Relaxed crystal structures

Cu3Ag (Pm-3m), relaxed in r2SCAN+rVV10:
{"group": "Pm-3m", "cell": {"a": 3.708}, "sites": [["Cu", "3c", 0, 0.5, 0.5], ["Ag", "1a", 0, 0, 0]]}

KCu2Au3 (P6/mmm), relaxed in r2SCAN+rVV10:
{"group": "P6/mmm", "cell": {"a": 5.639, "c": 4.081}, "sites": [["K", "1a", 0, 0, 0], ["Cu", "2c", "1/3", "2/3", 0], ["Au", "3g", 0.5, 0, 0.5]]}

KCu4Au4 (Cmmm), relaxed in r2SCAN+rVV10:
{"group": "Cmmm", "cell": {"a": 3.852, "b": 21.96, "c": 3.844}, "sites": [["K", "2a", 0, 0, 0], ["Au", "4i", 0, 0.3728, 0], ["Au", "4j", 0, 0.1274, 0.5], ["Cu", "4i", 0, 0.214, 0], ["Cu", "4j", 0, 0.2864, 0.5]]}

KCu9 (P-3), relaxed in r2SCAN+rVV10:
{"group": "P-3", "cell": {"a": 4.325, "c": 20.339}, "sites": [["K", "2d", "1/3", "2/3", 0.3954], ["Cu", "6g", 0.3333, -0.0002, 0.0509], ["Cu", "2c", 0, 0, 0.1522], ["Cu", "2d", "1/3", "2/3", 0.1527], ["Cu", "2d", "1/3", "2/3", 0.8477], ["Cu", "6g", 0.6695, 0.0028, 0.2541]]}

CsCu8 (P-3m1), relaxed in r2SCAN+rVV10:
{"group": "P-3m1", "cell": {"a": 4.997, "c": 26.239}, "sites": [["Cs", "1b", 0, 0, 0.5], ["Cs", "2d", "1/3", "2/3", 0.3141], ["Cu", "2d", "1/3", "2/3", 0.0395], ["Cu", "6i", 0.8332, 0.1668, 0.0393], ["Cu", "2c", 0, 0, 0.1173], ["Cu", "6i", 0.5003, 0.4997, 0.1182], ["Cu", "2d", "1/3", "2/3", 0.8015], ["Cu", "6i", 0.1655, 0.8345, 0.1961]]}

CsCu6 (P-3m1), relaxed in r2SCAN+rVV10:
{"group": "P-3m1", "cell": {"a": 5.003, "c": 30.576}, "sites": [["Cs", "2d", "1/3", "2/3", 0.5755], ["Cs", "2d", "1/3", "2/3", 0.2687], ["Cu", "2d", "1/3", "2/3", 0.0339], ["Cu", "6i", 0.8331, 0.1669, 0.0337], ["Cu", "2c", 0, 0, 0.1005], ["Cu", "6i", 0.5003, 0.4997, 0.1013], ["Cu", "2d", "1/3", "2/3", 0.8298], ["Cu", "6i", 0.1655, 0.8345, 0.1681]]}

Cs (Im-3m), no spin, relaxed in r2SCAN+rVV10:
{"group": "Im-3m", "cell": {"a": 6.164}, "sites": [["Cs", "2a", 0, 0, 0]]}

CsCu7 (C2/m), relaxed in r2SCAN+rVV10:
{"group": "C2/m", "cell": {"a": 9.889, "b": 4.958, "c": 30.763, "beta": 94.65}, "sites": [["Cs", "4i", 0.8119, 0, 0.2754], ["Cs", "4i", 0.1227, 0, 0.4267], ["Cu", "2a", 0, 0, 0], ["Cu", "2b", 0, 0.5, 0], ["Cu", "4i", 0.25, 0, -0.0002], ["Cu", "8j", 0.1402, 0.2497, 0.0595], ["Cu", "8j", 0.3899, 0.2498, 0.0595], ["Cu", "4i", 0.0293, 0, 0.1188], ["Cu", "4i", 0.2801, 0, 0.1191], ["Cu", "4i", 0.5305, 0, 0.1189], ["Cu", "4i", 0.7801, 0, 0.1194], ["Cu", "8j", 0.169, 0.2482, 0.1774], ["Cu", "8j", 0.4205, 0.2484, 0.1776]]}

Cs4Cu21Au15 (P-3m1), relaxed in r2SCAN+rVV10:
{"group": "P-3m1", "cell": {"a": 5.398, "c": 37.352}, "sites": [["Cs", "2d", "1/3", "2/3", 0.6842], ["Cs", "2d", "1/3", "2/3", 0.4403], ["Au", "1a", 0, 0, 0], ["Cu", "3e", 0.5, 0, 0], ["Au", "2d", "1/3", "2/3", 0.0558], ["Cu", "6i", 0.8331, 0.1669, 0.0565], ["Au", "2d", "1/3", "2/3", 0.8867], ["Cu", "6i", 0.1697, 0.8303, 0.1122], ["Au", "2c", 0, 0, 0.1662], ["Cu", "6i", 0.4948, 0.5052, 0.169], ["Au", "2d", "1/3", "2/3", 0.2316], ["Au", "6i", 0.8331, 0.1669, 0.2318]]}

FrCu7 (C2/m), relaxed in r2SCAN+rVV10:
{"group": "C2/m", "cell": {"a": 9.903, "b": 4.957, "c": 30.365, "beta": 94.85}, "sites": [["Fr", "4i", 0.8071, 0, 0.2797], ["Fr", "4i", 0.1259, 0, 0.4263], ["Cu", "2a", 0, 0, 0], ["Cu", "2b", 0, 0.5, 0], ["Cu", "4i", 0.25, 0, -0.0001], ["Cu", "8j", 0.1407, 0.2499, 0.0603], ["Cu", "8j", 0.3905, 0.2499, 0.0602], ["Cu", "4i", 0.0304, 0, 0.1204], ["Cu", "4i", 0.2815, 0, 0.1206], ["Cu", "4i", 0.5316, 0, 0.1204], ["Cu", "4i", 0.7814, 0, 0.1209], ["Cu", "8j", 0.1707, 0.2482, 0.1795], ["Cu", "8j", 0.4223, 0.2486, 0.18]]}

Fr (Im-3m), no spin, relaxed in r2SCAN+rVV10:
{"group": "Im-3m", "cell": {"a": 6.087}, "sites": [["Fr", "2a", 0, 0, 0]]}

CsCu7 (P-3m1), relaxed in r2SCAN+rVV10:
{"group": "P-3m1", "cell": {"a": 5.007, "c": 32.655}, "sites": [["Cs", "2c", 0, 0, 0.2829], ["Cs", "2d", "1/3", "2/3", 0.4293], ["Cu", "1a", 0, 0, 0], ["Cu", "3e", 0.5, 0, 0], ["Cu", "2d", "1/3", "2/3", 0.0631], ["Cu", "6i", 0.8332, 0.1668, 0.0633], ["Cu", "2d", "1/3", "2/3", 0.8732], ["Cu", "6i", 0.1675, 0.8325, 0.126], ["Cu", "2c", 0, 0, 0.1869], ["Cu", "6i", 0.4998, 0.5002, 0.1902]]}

CsCu7 (P-3m1), relaxed in r2SCAN+rVV10:
{"group": "P-3m1", "cell": {"a": 5.03, "c": 65.333}, "sites": [["Cs", "2d", "1/3", "2/3", 0.2512], ["Cs", "2d", "1/3", "2/3", 0.6758], ["Cs", "2c", 0, 0, 0.3939], ["Cs", "2d", "1/3", "2/3", 0.4649], ["Cu", "2d", "1/3", "2/3", 0.0157], ["Cu", "6i", 0.8334, 0.1666, 0.0157], ["Cu", "2c", 0, 0, 0.0472], ["Cu", "6i", 0.5, 0.5, 0.0472], ["Cu", "2d", "1/3", "2/3", 0.9214], ["Cu", "6i", 0.1667, 0.8333, 0.0786], ["Cu", "2d", "1/3", "2/3", 0.1102], ["Cu", "6i", 0.8333, 0.1667, 0.1101], ["Cu", "2c", 0, 0, 0.1415], ["Cu", "6i", 0.5003, 0.4997, 0.1416], ["Cu", "2d", "1/3", "2/3", 0.8267], ["Cu", "6i", 0.1657, 0.8343, 0.1729], ["Cu", "2d", "1/3", "2/3", 0.2032], ["Cu", "6i", 0.8335, 0.1665, 0.2048]]}
